Relaxed surfaces of Ti5Ge4 (Pnma)

Miller indices refer to the conventional cell with roughly a = 6.7 Å, b = 12.8 Å, c = 6.8 Å. A slab's termination, or an adsorbate's site, needn't be the most stable one. Unless it was free, the lattice is the bulk crystal's, which may come from another functional.

A (010) slab with OH added as an adsorbate (16 Ge, 1 H, 1 O and 20 Ti atoms), relaxed in RPBE with the first 24 atoms held:
38
Lattice="6.7418 0 0 0 6.839 0 0 0 26.6291" pbc="T T F"
Ge 1.29 0.029 6.106
Ge 4.661 3.391 6.106
Ti 5.81 1.129 7.024
Ti 2.44 2.29 7.024
Ti 0.078 4.682 7.026
Ti 3.449 5.577 7.026
Ge 3.721 0.848 8.732
Ge 0.35 2.572 8.732
Ti 1.211 0.009 8.872
Ti 4.582 3.411 8.872
Ge 2.134 4.386 8.873
Ge 5.505 5.872 8.873
Ti 5.759 1.186 10.433
Ti 2.388 2.233 10.433
Ti 0.108 4.618 10.815
Ti 3.479 5.64 10.815
Ge 1.299 0.223 11.561
Ge 4.67 3.197 11.561
Ge 2.072 3.642 12.568
Ge 5.443 6.616 12.568
Ti 3.263 1.199 13.314
Ti 6.634 2.221 13.314
Ti 4.354 4.606 13.697
Ti 0.983 5.653 13.697
Ge 4.601 2.439 15.22
Ge 1.221 0.974 15.271
Ti 2.167 3.419 15.266
Ti 5.523 6.832 15.265
Ge 6.399 4.263 15.38
Ge 3.037 5.967 15.416
Ti 3.248 1.227 17.075
Ti 0.965 5.77 17.077
Ti 6.597 2.213 17.187
Ti 4.387 4.454 17.213
Ge 2.061 3.466 17.992
Ge 5.434 6.772 18.001
O 5.399 3.247 18.462
H 4.99 2.847 19.245

A (101) slab with H added as an adsorbate (32 Ge, 1 H and 40 Ti atoms), relaxed in RPBE with the first 51 atoms held:
73
Lattice="9.6033 0 0 0 12.9629 0 0 0 24.9154" pbc="T T F"
Ge 1.597 3.241 6.207
Ge 7.44 3.241 7.089
Ge 4.855 3.241 7.161
Ti 9.444 1.68 7.431
Ti 9.444 4.802 7.431
Ge 5.299 7.133 7.457
Ge 5.299 12.311 7.457
Ti 3.089 1.341 7.573
Ti 3.089 5.14 7.573
Ge 1.055 7.099 7.581
Ge 1.055 12.346 7.581
Ti 7.889 7.429 7.683
Ti 7.889 12.016 7.683
Ti 5.551 9.722 7.855
Ti 0.83 9.722 7.956
Ti 6.218 1.534 8.71
Ge 1.532 3.241 8.749
Ti 6.218 4.948 8.71
Ti 3.179 8.11 8.685
Ti 3.179 11.335 8.685
Ge 7.961 9.722 8.835
Ge 8.443 0.613 9.682
Ti 3.93 3.241 9.736
Ti 8.693 3.241 9.714
Ge 8.443 5.868 9.682
Ge 3.996 0.502 9.959
Ge 3.996 5.979 9.959
Ti 6.42 7.757 10.225
Ti 0.017 8.089 10.234
Ti 0.017 11.356 10.234
Ti 6.42 11.688 10.225
Ge 4.603 9.722 10.293
Ge 2.011 9.722 10.366
Ti 1.448 1.269 10.505
Ti 1.448 5.212 10.505
Ge 6.351 3.241 10.855
Ge 7.985 9.722 11.56
Ti 3.285 7.75 11.91
Ti 3.285 11.694 11.91
Ge 2.722 3.241 12.049
Ge 0.13 3.241 12.123
Ti 7.916 1.275 12.19
Ti 4.716 1.607 12.182
Ti 4.716 4.874 12.182
Ti 7.916 5.206 12.19
Ge 0.737 6.983 12.457
Ge 0.737 12.461 12.457
Ge 5.893 7.095 12.733
Ti 0.803 9.722 12.679
Ti 5.644 9.722 12.701
Ge 5.893 12.35 12.733
Ge 6.385 3.24 13.578
Ti 8.114 8.023 13.704
Ge 3.2 9.722 13.664
Ti 8.113 11.421 13.704
Ti 1.557 1.657 13.76
Ti 1.555 4.824 13.759
Ti 3.917 3.241 14.452
Ti 8.8 3.241 14.573
Ti 6.449 0.952 14.731
Ti 6.449 5.528 14.731
Ge 3.687 0.617 14.828
Ge 3.687 5.864 14.826
Ti 1.638 7.813 14.833
Ti 1.639 11.632 14.832
Ge 9.024 0.638 14.946
H 1.198 3.241 14.868
Ge 9.022 5.843 14.947
Ti 4.89 8.165 14.988
Ti 4.89 11.279 14.988
Ge 6.895 9.722 15.33
Ge 9.487 9.723 15.258
Ge 3.126 9.722 16.204

A (101) slab with H added as an adsorbate (32 Ge, 1 H and 40 Ti atoms), relaxed in RPBE with the first 51 atoms held:
73
Lattice="9.6033 0 0 0 12.9629 0 0 0 24.9154" pbc="T T F"
Ge 1.597 3.241 6.207
Ge 7.44 3.241 7.089
Ge 4.855 3.241 7.161
Ti 9.444 1.68 7.431
Ti 9.444 4.802 7.431
Ge 5.299 7.133 7.457
Ge 5.299 12.311 7.457
Ti 3.089 1.341 7.573
Ti 3.089 5.14 7.573
Ge 1.055 7.099 7.581
Ge 1.055 12.346 7.581
Ti 7.889 7.429 7.683
Ti 7.889 12.016 7.683
Ti 5.551 9.722 7.855
Ti 0.83 9.722 7.956
Ti 6.218 1.534 8.71
Ge 1.532 3.241 8.749
Ti 6.218 4.948 8.71
Ti 3.179 8.11 8.685
Ti 3.179 11.335 8.685
Ge 7.961 9.722 8.835
Ge 8.443 0.613 9.682
Ti 3.93 3.241 9.736
Ti 8.693 3.241 9.714
Ge 8.443 5.868 9.682
Ge 3.996 0.502 9.959
Ge 3.996 5.979 9.959
Ti 6.42 7.757 10.225
Ti 0.017 8.089 10.234
Ti 0.017 11.356 10.234
Ti 6.42 11.688 10.225
Ge 4.603 9.722 10.293
Ge 2.011 9.722 10.366
Ti 1.448 1.269 10.505
Ti 1.448 5.212 10.505
Ge 6.351 3.241 10.855
Ge 7.985 9.722 11.56
Ti 3.285 7.75 11.91
Ti 3.285 11.694 11.91
Ge 2.722 3.241 12.049
Ge 0.13 3.241 12.123
Ti 7.916 1.275 12.19
Ti 4.716 1.607 12.182
Ti 4.716 4.874 12.182
Ti 7.916 5.206 12.19
Ge 0.737 6.983 12.457
Ge 0.737 12.461 12.457
Ge 5.893 7.095 12.733
Ti 0.803 9.722 12.679
Ti 5.644 9.722 12.701
Ge 5.893 12.35 12.733
Ge 6.37 3.28 13.608
Ti 1.545 1.628 13.734
Ti 1.512 4.847 13.709
Ti 8.129 8.04 13.682
Ge 3.214 9.704 13.686
Ti 8.127 11.448 13.678
Ti 3.886 3.26 14.463
Ti 8.774 3.255 14.564
Ti 6.437 0.96 14.727
Ge 3.614 5.911 14.69
Ge 3.673 0.637 14.846
Ti 6.381 5.615 14.834
Ti 1.63 7.828 14.848
Ti 1.654 11.611 14.841
Ge 9.016 5.846 14.944
Ge 9.026 0.665 14.962
Ti 4.879 11.3 14.976
Ti 4.973 8.099 15.102
Ge 9.475 9.735 15.253
Ge 6.903 9.781 15.296
H 5.984 6.894 16.121
Ge 3.16 9.703 16.227

A (101) slab with OH added as an adsorbate (32 Ge, 1 H, 1 O and 40 Ti atoms), relaxed in RPBE with the first 51 atoms held:
74
Lattice="9.6033 0 0 0 12.9629 0 0 0 24.9154" pbc="T T F"
Ge 1.597 3.241 6.207
Ge 7.44 3.241 7.089
Ge 4.855 3.241 7.161
Ti 9.444 1.68 7.431
Ti 9.444 4.802 7.431
Ge 5.299 7.133 7.457
Ge 5.299 12.311 7.457
Ti 3.089 1.341 7.573
Ti 3.089 5.14 7.573
Ge 1.055 7.099 7.581
Ge 1.055 12.346 7.581
Ti 7.889 7.429 7.683
Ti 7.889 12.016 7.683
Ti 5.551 9.722 7.855
Ti 0.83 9.722 7.956
Ti 6.218 1.534 8.71
Ge 1.532 3.241 8.749
Ti 6.218 4.948 8.71
Ti 3.179 8.11 8.685
Ti 3.179 11.335 8.685
Ge 7.961 9.722 8.835
Ge 8.443 0.613 9.682
Ti 3.93 3.241 9.736
Ti 8.693 3.241 9.714
Ge 8.443 5.868 9.682
Ge 3.996 0.502 9.959
Ge 3.996 5.979 9.959
Ti 6.42 7.757 10.225
Ti 0.017 8.089 10.234
Ti 0.017 11.356 10.234
Ti 6.42 11.688 10.225
Ge 4.603 9.722 10.293
Ge 2.011 9.722 10.366
Ti 1.448 1.269 10.505
Ti 1.448 5.212 10.505
Ge 6.351 3.241 10.855
Ge 7.985 9.722 11.56
Ti 3.285 7.75 11.91
Ti 3.285 11.694 11.91
Ge 2.722 3.241 12.049
Ge 0.13 3.241 12.123
Ti 7.916 1.275 12.19
Ti 4.716 1.607 12.182
Ti 4.716 4.874 12.182
Ti 7.916 5.206 12.19
Ge 0.737 6.983 12.457
Ge 0.737 12.461 12.457
Ge 5.893 7.095 12.733
Ti 0.803 9.722 12.679
Ti 5.644 9.722 12.701
Ge 5.893 12.35 12.733
Ge 6.367 3.295 13.612
Ti 1.547 1.635 13.739
Ti 1.513 4.851 13.687
Ti 8.129 8.059 13.672
Ge 3.218 9.704 13.694
Ti 8.133 11.462 13.668
Ti 3.881 3.283 14.468
Ge 3.622 5.991 14.512
Ti 8.772 3.268 14.561
Ti 6.434 0.97 14.722
Ti 1.616 7.845 14.842
Ti 1.661 11.621 14.839
Ge 3.674 0.662 14.869
Ti 6.388 5.615 14.888
Ge 9.03 5.857 14.923
Ge 9.023 0.677 14.966
Ti 4.866 11.314 14.969
Ti 4.982 8.121 15.176
Ge 6.904 9.82 15.284
Ge 9.474 9.75 15.251
Ge 3.145 9.724 16.242
O 5.972 6.804 16.456
H 6.751 7.186 16.893

A (101) slab with OH added as an adsorbate (32 Ge, 1 H, 1 O and 40 Ti atoms), relaxed in RPBE with the first 51 atoms held:
74
Lattice="9.6033 0 0 0 12.9629 0 0 0 24.9154" pbc="T T F"
Ge 1.597 3.241 6.207
Ge 7.44 3.241 7.089
Ge 4.855 3.241 7.161
Ti 9.444 1.68 7.431
Ti 9.444 4.802 7.431
Ge 5.299 7.133 7.457
Ge 5.299 12.311 7.457
Ti 3.089 1.341 7.573
Ti 3.089 5.14 7.573
Ge 1.055 7.099 7.581
Ge 1.055 12.346 7.581
Ti 7.889 7.429 7.683
Ti 7.889 12.016 7.683
Ti 5.551 9.722 7.855
Ti 0.83 9.722 7.956
Ti 6.218 1.534 8.71
Ge 1.532 3.241 8.749
Ti 6.218 4.948 8.71
Ti 3.179 8.11 8.685
Ti 3.179 11.335 8.685
Ge 7.961 9.722 8.835
Ge 8.443 0.613 9.682
Ti 3.93 3.241 9.736
Ti 8.693 3.241 9.714
Ge 8.443 5.868 9.682
Ge 3.996 0.502 9.959
Ge 3.996 5.979 9.959
Ti 6.42 7.757 10.225
Ti 0.017 8.089 10.234
Ti 0.017 11.356 10.234
Ti 6.42 11.688 10.225
Ge 4.603 9.722 10.293
Ge 2.011 9.722 10.366
Ti 1.448 1.269 10.505
Ti 1.448 5.212 10.505
Ge 6.351 3.241 10.855
Ge 7.985 9.722 11.56
Ti 3.285 7.75 11.91
Ti 3.285 11.694 11.91
Ge 2.722 3.241 12.049
Ge 0.13 3.241 12.123
Ti 7.916 1.275 12.19
Ti 4.716 1.607 12.182
Ti 4.716 4.874 12.182
Ti 7.916 5.206 12.19
Ge 0.737 6.983 12.457
Ge 0.737 12.461 12.457
Ge 5.893 7.095 12.733
Ti 0.803 9.722 12.679
Ti 5.644 9.722 12.701
Ge 5.893 12.35 12.733
Ge 6.385 3.241 13.617
Ti 1.57 1.606 13.741
Ti 1.57 4.875 13.741
Ti 8.11 8.029 13.702
Ge 3.202 9.722 13.668
Ti 8.11 11.415 13.702
Ti 3.823 3.241 14.469
Ti 8.881 3.241 14.573
Ti 6.448 0.965 14.739
Ti 6.448 5.517 14.739
Ge 3.731 0.557 14.752
Ge 3.731 5.925 14.752
Ti 1.639 7.817 14.831
Ti 1.639 11.628 14.831
Ge 9.008 0.61 14.944
Ge 9.008 5.872 14.944
Ti 4.914 8.198 15.006
Ti 4.914 11.247 15.006
O 1.557 3.241 15.177
Ge 6.925 9.722 15.348
Ge 9.494 9.722 15.256
H 1.53 3.24 16.149
Ge 3.127 9.722 16.216

A (132) slab (80 Ge and 100 Ti atoms), relaxed in r2SCAN:
180
Lattice="14.9202 0 0 2.8703 15.6626 0 0 0 26.9969" pbc="T T F"
Ge 2.922 12.256 7.512
Ti 12.98 1.279 7.669
Ti 13.53 10.67 7.746
Ge 3.46 8.686 7.995
Ge 8.777 4.231 8.071
Ge 14.871 8.539 8.103
Ge 5.091 0.752 8.188
Ge 1.872 4.985 8.21
Ti 10.185 10.511 8.231
Ge 9.774 13.041 8.237
Ge 8.858 0.323 8.32
Ti 7.705 6.474 8.364
Ge 5.831 8.219 8.431
Ti 12.302 8.481 8.42
Ti 10.403 2.404 8.493
Ge 12.81 3.689 8.492
Ge 9.778 7.996 8.487
Ti 5.036 10.838 8.454
Ti 3.881 3.152 8.627
Ti 16 13.792 8.605
Ti 14.35 5.934 8.729
Ge 14.932 0.239 8.765
Ti 2.581 0.483 8.815
Ti 7.182 2.175 8.76
Ti 4.195 6.131 8.752
Ti 16.711 10.454 8.934
Ge 7.712 11.425 8.919
Ge 14.101 15.568 8.903
Ti 7.36 13.965 8.974
Ti 15.332 2.872 9.084
Ge 6.106 4.486 9.146
Ti 10.8 5.548 9.143
Ti 12.288 13.321 9.122
Ti 3.934 13.5 9.411
Ti 1.82 7.478 9.559
Ge 14.531 11.913 9.739
Ti 9.833 15.101 9.829
Ti 7.76 9.106 9.894
Ge 12.016 10.675 9.867
Ti 12.928 1.386 10.544
Ge 12.509 6.978 10.481
Ge 2.628 2.374 10.649
Ti 4.242 8.788 10.574
Ge 8.929 6.787 10.682
Ti 14.195 9.192 10.746
Ti 4.599 0.76 10.81
Ge 10.88 3.402 10.769
Ti 1.733 4.756 10.827
Ti 6.323 6.653 10.769
Ge 3.876 11.324 10.757
Ti 8.315 4.186 10.905
Ti 9.854 12.012 10.854
Ge 5.768 14.434 10.913
Ge 16.914 14.504 10.901
Ti 9.596 1.024 11.104
Ti 13.281 4.494 11.087
Ge 7.037 1.791 11.243
Ge 3.759 6.379 11.213
Ge 14.917 6.551 11.201
Ti 10.765 8.8 11.242
Ti 14.343 14.203 11.195
Ti 1.041 0.458 11.349
Ti 6.451 11.74 11.32
Ti 4.853 3.81 11.429
Ge 1.82 9.527 11.445
Ge 11.713 14.183 11.41
Ti 16.366 12.065 11.524
Ge 8.202 13.969 11.537
Ge 15.029 2.811 11.724
Ti 12.913 11.811 11.939
Ti 10.843 5.773 12.097
Ge 6.16 8.948 12.161
Ge 8.568 10.141 12.194
Ti 3.898 13.391 12.444
Ti 1.869 7.362 12.696
Ge 11.717 0.66 12.846
Ge 6.547 5.212 12.907
Ti 13.259 7.071 13.112
Ge 12.902 9.585 13.124
Ti 9.865 15.361 13.08
Ge 4.875 1.686 13.176
Ge 2.985 5.011 13.201
Ti 8.274 7.438 13.156
Ti 10.78 2.977 13.255
Ti 3.928 10.277 13.314
Ti 2.3 2.463 13.426
Ti 15.323 4.937 13.367
Ge 10.948 12.771 13.364
Ti 16.406 14.673 13.406
Ge 8.963 4.737 13.543
Ge 14.758 12.664 13.454
Ti 7.315 2.728 13.591
Ge 12.772 4.63 13.633
Ti 8.397 12.463 13.63
Ti 6.5 14.938 13.571
Ti 4.873 7.123 13.683
Ti 12.941 14.424 13.742
Ge 1.055 0.052 13.82
Ti 15.447 9.962 13.841
Ge 5.815 12.39 13.796
Ti 13.856 2.039 13.917
Ge 10.819 7.815 13.873
Ti 10.462 10.329 13.885
Ge 2.254 12.189 14.09
Ge 9.133 1.078 14.151
Ti 6.932 10.038 14.301
Ti 4.902 4.009 14.553
Ge 15.153 7.259 14.802
Ge 2.64 8.452 14.836
Ti 12.878 11.627 14.9
Ti 10.808 5.589 15.058
Ge 8.692 14.589 15.273
Ge 15.518 3.431 15.46
Ti 7.354 5.335 15.473
Ti 4.889 1.28 15.648
Ge 12.007 3.218 15.587
Ge 6.981 7.873 15.552
Ti 3.947 13.591 15.568
Ti 2.349 5.66 15.676
Ti 9.378 3.197 15.802
Ti 12.956 8.601 15.755
Ge 8.803 10.849 15.796
Ge 5.041 11.022 15.784
Ge 16.684 15.609 15.754
Ti 11.254 0.714 15.893
Ti 10.44 12.906 15.91
Ge 6.807 2.896 16.096
Ge 3.033 2.967 16.084
Ti 13.867 5.389 16.143
Ti 15.406 13.215 16.092
Ti 1.331 0.978 16.186
Ge 4.924 6.076 16.24
Ti 2.478 10.747 16.228
Ti 7.068 12.645 16.17
Ge 12.841 13.999 16.228
Ti 9.526 8.208 16.251
Ge 14.792 10.613 16.315
Ge 6.172 15.026 16.347
Ti 4.558 8.612 16.423
Ti 7.922 0.352 16.453
Ge 11.211 10.422 16.516
Ge 11.704 6.725 17.13
Ti 15.961 8.294 17.103
Ti 13.888 2.299 17.168
Ge 9.19 5.487 17.258
Ti 6.981 9.923 17.438
Ti 4.866 3.901 17.586
Ti 11.433 4.079 17.875
Ti 12.921 11.853 17.854
Ge 2.695 12.915 17.851
Ti 8.389 14.528 17.913
Ti 1.44 3.435 18.023
Ge 9.62 1.833 18.094
Ge 16.008 5.976 18.078
Ti 7.01 6.947 18.063
Ti 3.349 1.255 18.182
Ge 5.918 1.498 18.232
Ti 4.606 11.27 18.245
Ti 16.539 15.225 18.237
Ti 9.37 11.466 18.268
Ti 7.721 3.608 18.392
Ti 4.92 14.248 18.37
Ti 3.765 6.562 18.543
Ge 13.943 9.405 18.51
Ge 10.911 13.711 18.505
Ti 13.317 14.996 18.504
Ti 11.419 8.919 18.577
Ge 2.97 9.181 18.566
Ti 16.016 10.926 18.633
Ge 11.992 1.415 18.677
Ge 0.839 0.986 18.809
Ge 13.947 4.359 18.76
Ti 13.536 6.889 18.766
Ge 6.928 12.416 18.787
Ge 8.85 8.862 18.894
Ge 14.944 13.17 18.926
Ge 5.34 8.715 19.002
Ti 7.871 0.459 19.328
Ti 10.191 6.73 19.251
Ge 5.878 5.144 19.485

A (231) slab (80 Ge and 100 Ti atoms), relaxed in r2SCAN:
180
Lattice="15.0617 0 0 -3.125 15.6138 0 0 0 27.3927" pbc="T T F"
Ti -2.137 15.071 7.391
Ge 0.663 11.081 7.846
Ge 8.283 0.141 8.049
Ti 4.012 13.543 7.994
Ge 11.745 0.081 8.235
Ge 9.946 3.519 8.239
Ge 3.078 0.538 8.402
Ge 6.174 4.495 8.375
Ti 10.471 13.891 8.386
Ge 14.158 0.777 8.533
Ti 1.107 2.326 8.526
Ge 6.959 8.206 8.535
Ge -2.368 12.767 8.502
Ti 5.638 0.255 8.584
Ge 5.331 11.567 8.628
Ge 3.089 8.171 8.71
Ti 0.299 13.497 8.808
Ti 7.637 2.56 8.88
Ti 12.454 2.861 8.912
Ti 2.004 5.825 8.938
Ti 13.53 6.47 9.007
Ti 0.503 8.51 8.97
Ge 12.863 8.851 9.049
Ti 8.416 5.857 9.112
Ti 10.961 10.733 9.057
Ti 6.923 13.812 9.072
Ti 5.14 6.609 9.173
Ge 9.316 8.629 9.183
Ti 4.096 3.033 9.268
Ge -0.312 4.257 9.268
Ge 11.306 5.38 9.268
Ti 2.67 10.861 9.308
Ti 7.592 10.676 9.369
Ti 10.047 1.217 9.741
Ti -0.969 11.048 9.805
Ge 9.275 12.505 10.027
Ge 2.595 13.606 9.961
Ti 5.035 9.311 10.069
Ti -2.224 15.14 10.058
Ti 4.432 15.431 10.584
Ge 2.219 1.728 10.718
Ge 5.75 1.766 10.699
Ge 3.779 5.132 10.794
Ti 14.579 2.043 10.931
Ti 9.973 3.894 10.894
Ge 0.357 6.419 10.851
Ti 10.93 7.432 10.938
Ti 9.414 15.14 10.947
Ti 7.52 8.017 11.136
Ge 0.918 9.888 11.129
Ge 11.999 2.099 11.248
Ti 6.472 4.533 11.192
Ti 4.953 12.455 11.194
Ge -0.824 13.276 11.22
Ti 1.494 4.145 11.263
Ge 12.059 10.05 11.306
Ti 0.94 15.403 11.272
Ge 8.114 2.249 11.389
Ti 2.595 7.701 11.435
Ti 9.482 10.154 11.441
Ge 6.674 14.67 11.438
Ti 13.077 4.837 11.458
Ti -1.071 8.324 11.541
Ti 11.529 12.683 11.554
Ge 6.748 10.381 11.737
Ge 8.674 5.844 11.785
Ge 5.273 7.132 11.792
Ge 3.36 10.372 11.822
Ti 1.472 12.349 11.876
Ti 8.002 12.647 12.234
Ti 3.988 2.886 12.266
Ge 11.64 15.346 12.323
Ge 3.299 14.217 12.532
Ti -1.038 10.998 12.701
Ti 10.007 1.295 12.779
Ge -0.372 3.525 13.107
Ge 11.233 3.547 13.134
Ge 9.344 8.084 13.136
Ti 1.422 1.57 13.162
Ge 12.714 6.842 13.178
Ti 6.398 1.253 13.388
Ti 3.967 5.619 13.394
Ti 8.525 3.739 13.468
Ti 4.939 9.109 13.524
Ti 0.346 6.242 13.586
Ge 9.915 11.601 13.557
Ge 8.247 14.94 13.626
Ti 13.093 1.49 13.712
Ge 5.959 3.851 13.672
Ti 10.455 5.877 13.73
Ti 1.482 9.736 13.663
Ge 5.978 11.763 13.721
Ti -1.157 14.123 13.681
Ge 3.69 0.673 13.767
Ge 2.022 4.013 13.836
Ti 11.591 9.372 13.806
Ti 6.997 6.505 13.869
Ti 3.412 11.875 13.925
Ti 7.969 9.995 13.999
Ti 5.539 14.361 14.005
Ge -0.777 8.772 14.215
Ti 10.515 14.044 14.23
Ge 2.593 7.53 14.257
Ge 0.703 12.067 14.259
Ge 12.309 12.089 14.286
Ti 1.93 14.319 14.614
Ti 12.975 4.615 14.692
Ge 8.638 1.397 14.861
Ge 0.297 0.268 15.069
Ti 7.949 12.728 15.127
Ti 3.935 2.967 15.159
Ti 10.465 3.264 15.516
Ge 8.576 5.242 15.571
Ge 6.663 8.482 15.6
Ge 3.263 9.77 15.608
Ge 5.189 5.233 15.655
Ti 0.408 2.931 15.839
Ti 13.008 7.29 15.852
Ti -1.141 10.776 15.935
Ge 5.263 0.944 15.955
Ti 2.455 5.459 15.952
Ti 9.342 7.913 15.958
Ge 3.823 13.365 16.003
Ti 10.996 0.211 16.12
Ge -0.122 5.563 16.087
Ti 10.443 11.469 16.129
Ge -0.062 13.515 16.145
Ge 12.761 2.338 16.173
Ti 6.984 3.158 16.199
Ti 5.465 11.081 16.201
Ge 11.018 5.726 16.263
Ti 4.417 7.597 16.257
Ti 2.523 0.473 16.446
Ti 1.007 8.182 16.454
Ge 11.58 9.194 16.542
Ti 1.963 11.719 16.498
Ti -2.642 13.57 16.462
Ge 8.158 10.481 16.599
Ge 6.187 13.848 16.693
Ge 9.718 13.886 16.675
Ti 7.504 0.183 16.809
Ti 14.161 0.473 17.335
Ti 6.902 6.302 17.323
Ge 9.342 2.008 17.431
Ge 2.662 3.109 17.365
Ti 12.906 4.566 17.588
Ti 1.889 14.397 17.652
Ti 4.345 4.937 18.024
Ti 9.266 4.753 18.084
Ge 0.631 10.233 18.125
Ge 12.248 11.357 18.125
Ti 7.84 12.58 18.125
Ge 2.621 6.985 18.21
Ti 6.797 9.005 18.22
Ti 5.014 1.802 18.321
Ti 0.975 4.881 18.335
Ge -0.926 6.763 18.344
Ti 3.521 9.757 18.281
Ti 11.433 7.104 18.423
Ti -1.594 9.144 18.385
Ti 9.932 9.789 18.455
Ti -0.517 12.753 18.481
Ti 4.3 13.054 18.513
Ti 11.638 2.117 18.585
Ge 8.848 7.443 18.683
Ge 6.605 4.047 18.765
Ti 6.299 15.358 18.809
Ge 14.304 2.847 18.891
Ge 4.977 7.408 18.858
Ti 10.83 13.288 18.867
Ge -2.222 14.836 18.86
Ti 1.466 1.723 19.006
Ge 5.763 11.119 19.017
Ge 8.859 15.076 18.991
Ge 1.991 12.095 19.154
Ge 0.192 15.533 19.157
Ge 3.654 15.473 19.344
Ti 7.925 2.071 19.399
Ge 11.274 4.533 19.547
Ti 14.074 0.543 20.002

A (101) slab (48 Ge and 60 Ti atoms), relaxed in r2SCAN:
108
Lattice="9.4812 0 0 0 12.7931 0 0 0 28.3163" pbc="T T F"
Ge 7.951 9.595 7.249
Ge 0.08 3.198 7.732
Ge 2.659 3.198 7.651
Ge 0.563 7.027 8.08
Ge 0.563 12.162 8.08
Ti 4.506 1.592 8.184
Ti 4.506 4.804 8.184
Ge 5.854 6.957 8.23
Ge 5.854 12.232 8.23
Ti 7.931 1.275 8.273
Ti 7.931 5.121 8.273
Ti 3.103 7.299 8.301
Ti 3.103 11.89 8.301
Ti 0.792 9.595 8.382
Ti 5.655 9.595 8.466
Ge 6.307 3.198 9.086
Ti 1.454 1.523 9.28
Ti 1.454 4.874 9.28
Ti 7.945 7.962 9.321
Ti 7.945 11.228 9.321
Ge 3.183 9.595 9.383
Ti 3.924 3.198 10.295
Ti 8.66 3.198 10.301
Ge 3.595 0.595 10.353
Ge 3.595 5.802 10.353
Ge 8.745 0.508 10.583
Ge 8.745 5.888 10.583
Ti 4.864 7.966 10.775
Ti 4.864 11.223 10.775
Ti 1.635 7.62 10.855
Ge 9.367 9.595 10.887
Ti 1.635 11.57 10.855
Ge 6.812 9.595 10.959
Ti 6.211 1.306 11.055
Ti 6.211 5.09 11.055
Ge 1.607 3.198 11.407
Ge 3.216 9.595 12.011
Ti 8.078 7.623 12.532
Ti 8.078 11.567 12.532
Ge 7.452 3.198 12.597
Ti 9.453 1.623 12.71
Ge 4.928 3.198 12.651
Ti 9.453 4.773 12.71
Ti 3.16 1.257 12.802
Ti 3.16 5.14 12.802
Ge 5.549 6.898 12.998
Ge 5.549 12.291 12.998
Ti 5.639 9.595 13.247
Ti 0.918 9.595 13.278
Ge 1.162 6.909 13.394
Ge 1.162 12.281 13.394
Ge 1.633 3.198 14.037
Ti 3.349 7.996 14.028
Ti 3.349 11.194 14.028
Ti 6.282 1.599 14.288
Ti 6.282 4.797 14.288
Ge 7.998 9.595 14.28
Ge 8.468 0.512 14.922
Ge 8.468 5.884 14.922
Ti 8.712 3.198 15.038
Ti 3.992 3.198 15.069
Ge 4.082 0.502 15.319
Ge 4.082 5.895 15.319
Ti 6.47 7.653 15.515
Ti 6.47 11.536 15.515
Ti 0.177 8.02 15.606
Ti 0.177 11.17 15.606
Ge 2.178 9.595 15.719
Ge 4.702 9.595 15.666
Ti 1.552 1.226 15.784
Ti 1.552 5.171 15.784
Ge 6.415 3.198 16.305
Ge 8.023 9.595 16.91
Ti 3.419 7.703 17.261
Ti 3.419 11.487 17.261
Ge 0.264 3.198 17.429
Ge 2.818 3.198 17.358
Ti 7.995 1.224 17.461
Ti 4.766 1.57 17.541
Ti 4.766 4.827 17.541
Ti 7.995 5.173 17.461
Ge 0.885 6.905 17.734
Ge 0.885 12.285 17.734
Ge 6.036 6.991 17.963
Ti 0.971 9.595 18.015
Ti 5.706 9.595 18.021
Ge 6.036 12.198 17.963
Ge 6.448 3.198 18.933
Ti 1.685 1.565 18.995
Ti 1.685 4.832 18.995
Ti 8.177 7.919 19.036
Ti 8.177 11.27 19.036
Ge 3.323 9.595 19.23
Ti 3.975 3.198 19.85
Ti 8.838 3.198 19.935
Ti 6.527 0.903 20.015
Ti 6.527 5.494 20.015
Ti 1.699 7.672 20.043
Ti 1.699 11.518 20.043
Ge 3.776 0.561 20.086
Ge 3.776 5.836 20.086
Ti 5.124 7.989 20.132
Ti 5.124 11.201 20.132
Ge 9.068 0.631 20.237
Ge 9.068 5.766 20.237
Ge 0.07 9.595 20.585
Ge 6.971 9.595 20.665
Ge 1.68 3.198 21.068
